Relaxed structures: Imma Zn2SnO4(101) [spinel (111)] on Pmc21 InGaN2(100) [wurtzite (11-20)]

2 cells of Zn2SnO4(101) on 2 of InGaN2(100), with [1-1-1] along [010]; the film is strained by +1.8% and −4.6% in the plane and +1.2% along its normal. The learned potential PET-MAD placed the film on the substrate, for up to three pairs of terminations. DFT then relaxed up to 6 Å on each side of the interface, with the rest of the substrate held and the rest of the film rigid, and the same atoms of each slab alone.

The strained slab of Imma Zn2SnO4(101) [spinel (111)] alone (80 O, 20 Sn and 40 Zn atoms), relaxed in r2SCAN+rVV10:
140
Lattice="0 5.8485 0 -10.8993 0 0 0 0 38.4" pbc="T T F"
Zn -8.039 3.908 7.017
Zn -0.629 3.657 7.839
Zn -5.985 0.84 7.897
O -9.629 3.604 7.941
O -4.182 0.782 8.033
O -1.586 2.12 8.046
O -7.175 2.353 7.963
O -7.038 5.117 7.999
O -4.438 3.731 8.138
O -1.66 5.171 8.078
O -9.781 0.674 8.203
Zn -3.338 2.268 9.001
Sn -0.715 0.74 9.168
Sn -8.885 2.132 9.249
Sn -3.416 5.165 9.152
Sn -6.107 3.708 9.264
Zn -8.986 5.104 9.434
O -7.934 3.633 10.324
O -2.453 0.719 10.354
O -10.626 2.182 10.386
O -5.294 2.284 10.403
O -2.717 3.678 10.408
O -5.191 5.117 10.411
O -10.726 5.203 10.437
O -8.099 0.746 10.482
Zn -6.236 0.775 11.114
Zn -0.884 3.684 11.071
Zn -9.894 0.716 11.744
Zn -4.334 3.582 11.686
Zn -2.503 0.578 12.338
Zn -7.931 3.51 12.412
O -0.618 0.619 13.016
O -6.067 3.543 13.016
O -6.285 0.665 13.055
O -8.988 1.992 13.054
O -3.565 2.136 13.054
O -0.835 3.589 13.055
O -3.538 4.916 13.054
O -9.015 5.06 13.054
Sn -8.032 0.625 14.217
Zn -10.755 2.087 14.215
Sn -5.307 2.087 14.216
Sn -2.582 3.549 14.217
Sn -10.756 5.011 14.216
Zn -5.306 5.012 14.215
O -9.778 0.583 15.378
O -4.543 0.63 15.416
O -7.046 2.036 15.38
O -1.622 2.181 15.378
O -4.329 3.508 15.378
O -9.993 3.554 15.416
O -1.597 4.961 15.38
O -7.071 5.105 15.378
Zn -2.667 0.671 16.034
Zn -8.117 3.595 16.034
Zn -6.184 0.58 16.709
Zn -0.735 3.504 16.709
Zn -9.707 0.49 17.383
Zn -4.257 3.415 17.383
O -7.829 0.53 18
O -2.597 0.576 18.038
O -5.3 1.903 18.038
O -10.776 2.047 18.037
O -8.046 3.5 18.038
O -2.379 3.454 18
O -10.749 4.828 18.038
O -5.326 4.972 18.037
Sn -4.344 0.536 19.201
Zn -7.067 1.999 19.199
Sn -1.619 1.998 19.2
Sn -9.793 3.46 19.201
Sn -7.068 4.922 19.2
Zn -1.617 4.923 19.199
O -6.09 0.495 20.362
O -0.855 0.541 20.399
O -3.358 1.948 20.364
O -8.833 2.092 20.362
O -0.64 3.419 20.362
O -6.305 3.466 20.399
O -8.808 4.872 20.364
O -3.383 5.017 20.362
Zn -9.878 0.582 21.018
Zn -4.428 3.507 21.018
Zn -2.496 0.491 21.692
Zn -7.946 3.415 21.692
Zn -6.018 0.402 22.367
Zn -0.569 3.326 22.367
O -4.141 0.441 22.983
O -9.808 0.487 23.022
O -1.611 1.815 23.022
O -7.088 1.959 23.021
O -9.59 3.365 22.983
O -4.358 3.412 23.022
O -7.061 4.739 23.022
O -1.638 4.883 23.021
Sn -0.655 0.447 24.185
Sn -8.83 1.909 24.183
Zn -3.379 1.91 24.183
Sn -6.105 3.371 24.185
Zn -8.828 4.834 24.183
Sn -3.38 4.834 24.183
O -2.402 0.406 25.346
O -10.569 1.859 25.348
O -5.145 2.004 25.346
O -7.852 3.33 25.346
O -5.12 4.783 25.348
O -10.594 4.928 25.346
O -8.066 0.453 25.383
O -2.616 3.377 25.383
Zn -6.19 0.494 26.001
Zn -0.74 3.418 26.001
Zn -9.692 0.354 26.663
Zn -4.34 3.333 26.717
Zn -2.443 0.289 27.296
Zn -7.796 3.23 27.34
O -0.582 0.32 27.914
O -6.236 0.357 28.012
O -8.864 1.717 27.954
O -3.487 1.801 27.979
O -5.961 3.244 27.976
O -3.387 4.628 27.988
O -8.96 4.736 28.004
O -0.745 3.28 28.079
Zn -10.593 1.806 28.97
Sn -2.579 3.207 29.14
Sn -7.962 0.326 29.22
Sn -5.273 1.747 29.23
Sn -10.695 4.784 29.157
Zn -5.344 4.648 29.385
O -9.797 0.394 30.193
O -4.502 0.282 30.35
O -7.023 1.744 30.31
O -4.252 3.179 30.251
O -7.083 4.797 30.338
O -1.642 1.789 30.401
O -1.512 4.565 30.449
Zn -2.709 0.229 30.535
O -9.937 3.316 30.469
Zn -8.037 3.265 30.58
Zn -0.64 3.007 31.359

The interface (28 Ga, 28 In, 56 N, 80 O, 20 Sn and 40 Zn atoms), relaxed in r2SCAN+rVV10:
252
Lattice="0 5.8485 0 -10.8993 0 0 0 0 60.48" pbc="T T F"
N -6.009 1.085 6.568
N -0.559 1.085 6.568
N -8.734 4.765 6.569
N -3.285 4.765 6.569
In -8.06 0.889 6.676
In -2.61 0.889 6.676
In -10.787 4.96 6.674
In -5.337 4.96 6.674
Ga -10.898 1.978 8.186
Ga -5.448 1.978 8.186
N -8.953 2.096 8.178
N -3.503 2.096 8.178
N -6.228 3.754 8.176
N -0.779 3.754 8.176
Ga -8.172 3.872 8.185
Ga -2.723 3.872 8.185
In -8.17 1.014 9.885
In -2.72 1.014 9.885
N -5.995 1.08 9.884
N -0.546 1.08 9.884
In -10.895 4.834 9.885
N -8.721 4.769 9.885
In -5.446 4.834 9.885
N -3.271 4.769 9.885
Ga -10.892 1.987 11.545
Ga -5.442 1.987 11.545
N -8.948 2.085 11.545
N -3.499 2.085 11.545
N -6.223 3.763 11.545
N -0.774 3.763 11.545
Ga -8.167 3.862 11.545
Ga -2.717 3.862 11.545
In -8.173 1.012 13.216
In -2.724 1.012 13.216
N -6.003 1.078 13.216
N -0.553 1.078 13.216
In -10.898 4.837 13.216
N -8.728 4.771 13.216
In -5.449 4.837 13.216
N -3.278 4.771 13.216
Ga -10.892 1.987 14.886
Ga -5.442 1.987 14.886
N -8.948 2.085 14.886
N -3.499 2.085 14.886
N -6.223 3.763 14.886
N -0.774 3.763 14.886
Ga -8.167 3.862 14.886
Ga -2.717 3.862 14.886
In -8.173 1.012 16.557
In -2.724 1.012 16.557
N -6.003 1.078 16.557
N -0.553 1.078 16.557
In -10.898 4.837 16.557
N -8.728 4.771 16.557
In -5.449 4.837 16.557
N -3.278 4.771 16.557
Ga -10.892 1.987 18.227
Ga -5.442 1.987 18.227
N -8.948 2.085 18.227
N -3.499 2.085 18.227
N -6.223 3.763 18.227
N -0.774 3.763 18.227
Ga -8.167 3.862 18.227
Ga -2.717 3.862 18.227
In -8.173 1.012 19.898
In -2.724 1.012 19.898
N -6.003 1.078 19.898
N -0.553 1.078 19.898
In -10.898 4.837 19.898
N -8.728 4.771 19.898
In -5.449 4.837 19.898
N -3.278 4.771 19.898
Ga -10.892 1.987 21.569
Ga -5.442 1.987 21.569
N -8.948 2.085 21.569
N -3.499 2.085 21.569
N -6.223 3.763 21.569
N -0.774 3.763 21.569
Ga -8.167 3.862 21.569
Ga -2.717 3.862 21.569
In -8.173 1.012 23.239
In -2.724 1.012 23.239
N -6.003 1.078 23.239
N -0.553 1.078 23.239
In -10.898 4.837 23.239
N -8.728 4.771 23.239
In -5.449 4.837 23.239
N -3.278 4.771 23.239
Ga -8.162 3.831 24.81
Ga -5.429 2.001 24.908
Ga -0.009 1.991 24.939
N -8.948 2.067 24.918
N -3.494 2.054 24.928
N -6.218 3.777 24.92
Ga -2.717 3.836 24.921
N -0.783 3.76 24.889
N -8.838 4.779 26.399
In -8.196 0.927 26.577
N -6.046 1.108 26.618
N -0.547 1.097 26.641
N -3.242 4.734 26.638
In -5.362 4.911 26.554
In -0.108 4.856 26.624
In -2.711 0.979 26.665
Ga -8.19 3.627 27.695
Ga -5.373 2.202 28.134
N -6.375 3.826 28.093
N -8.956 2.047 28.204
N -3.582 2.046 28.221
N -0.762 3.773 28.232
Ga -10.868 2.112 28.295
Ga -2.571 3.591 28.26
Zn -6.782 4.996 29.53
Zn -8.718 1.919 30.157
O -10.703 1.97 30.344
O -2.475 3.543 30.467
O -2.274 0.691 30.57
O -7.712 0.376 30.651
O -5.164 2.048 30.705
O -10.417 5.017 30.687
Zn -3.457 5.127 30.672
O -7.749 3.514 30.755
O -5.294 4.948 30.762
Zn -0.615 3.546 31.414
Sn -3.289 2.088 31.634
Sn -0.546 0.607 31.687
Sn -6.039 3.432 31.93
Sn -8.776 4.92 31.87
Zn -6.006 0.559 31.979
O -1.507 2.085 32.797
O -9.722 0.56 32.933
O -4.131 0.664 32.898
O -4.214 3.447 32.945
O -1.314 4.983 32.898
O -9.714 3.531 32.969
O -7.002 4.896 33.02
O -6.766 1.994 33.13
Zn -3.118 4.999 33.635
Zn -8.675 2.061 33.653
Zn -10.606 4.851 34.224
Zn -4.987 1.961 34.297
Zn -1.49 1.872 34.842
Zn -6.974 4.79 35.012
O -0.463 0.348 35.603
O -5.886 0.492 35.602
O -8.616 1.945 35.603
O -3.384 1.899 35.564
O -5.913 3.272 35.603
O -0.436 3.416 35.602
O -8.833 4.823 35.564
O -3.166 4.869 35.603
Zn -9.595 0.443 36.764
Sn -4.144 0.443 36.764
Sn -6.869 1.905 36.766
Sn -9.594 3.367 36.764
Zn -4.145 3.368 36.764
Sn -1.419 4.829 36.766
O -2.405 0.392 37.928
O -7.829 0.537 37.926
O -5.122 1.863 37.927
O -7.854 3.316 37.928
O -2.38 3.461 37.926
O -10.572 4.788 37.927
O -10.357 1.91 37.964
O -4.908 4.835 37.964
Zn -1.335 1.951 38.582
Zn -6.784 4.876 38.582
Zn -8.716 1.86 39.257
Zn -3.267 4.784 39.257
Zn -5.194 1.77 39.931
Zn -10.644 4.695 39.931
O -7.072 1.81 40.548
O -1.622 4.734 40.548
O -4.151 0.259 40.586
O -9.574 0.403 40.586
O -1.405 1.856 40.587
O -9.601 3.184 40.586
O -4.125 3.328 40.586
O -6.854 4.78 40.587
Sn -7.832 0.354 41.748
Zn -2.384 0.354 41.747
Sn -10.557 1.816 41.749
Zn -7.834 3.279 41.747
Sn -2.383 3.278 41.748
Sn -5.107 4.74 41.749
O -6.093 0.303 42.912
O -0.618 0.448 42.91
O -8.81 1.775 42.91
O -3.146 1.821 42.948
O -0.643 3.228 42.912
O -6.068 3.373 42.91
O -8.596 4.746 42.948
O -3.361 4.699 42.91
Zn -5.023 1.863 43.566
Zn -10.472 4.787 43.566
Zn -1.505 1.771 44.241
Zn -6.955 4.696 44.241
Zn -8.882 1.682 44.915
Zn -3.433 4.606 44.915
O -10.76 1.721 45.532
O -5.311 4.646 45.532
O -7.84 0.171 45.57
O -2.363 0.315 45.569
O -5.093 1.767 45.571
O -2.39 3.095 45.57
O -7.813 3.239 45.569
O -10.543 4.692 45.571
Zn -6.072 0.266 46.731
Sn -0.621 0.265 46.732
Sn -3.346 1.727 46.733
Sn -6.071 3.189 46.732
Zn -0.623 3.19 46.731
Sn -8.796 4.652 46.733
O -9.781 0.215 47.896
O -4.306 0.359 47.894
O -6.835 1.733 47.932
O -1.599 1.686 47.894
O -4.331 3.139 47.896
O -9.756 3.284 47.894
O -7.049 4.61 47.894
O -1.385 4.657 47.932
Zn -8.711 1.774 48.55
Zn -3.261 4.698 48.55
Zn -5.208 1.634 49.211
Zn -10.56 4.613 49.266
Zn -1.558 1.569 49.844
Zn -7.104 4.51 49.888
O -0.614 0.06 50.537
O -3.42 1.6 50.462
O -6.036 2.997 50.502
O -0.514 3.081 50.527
O -8.939 4.524 50.525
O -5.94 0.167 50.552
O -8.665 1.637 50.56
O -3.257 4.56 50.627
Zn -4.308 3.086 51.518
Sn -4.205 0.215 51.706
Sn -1.422 4.487 51.688
Sn -6.938 1.606 51.769
Sn -9.628 3.027 51.778
Zn -9.557 0.079 51.933
O -5.104 1.674 52.741
O -10.649 4.459 52.799
O -7.818 0.229 52.887
O -10.398 1.562 52.898
O -7.878 3.024 52.858
O -2.359 3.069 52.949
O -4.963 4.596 53.018
O -2.49 5.845 52.998
Zn -1.292 1.509 53.083
Zn -6.863 4.545 53.128
Zn -3.361 4.287 53.908
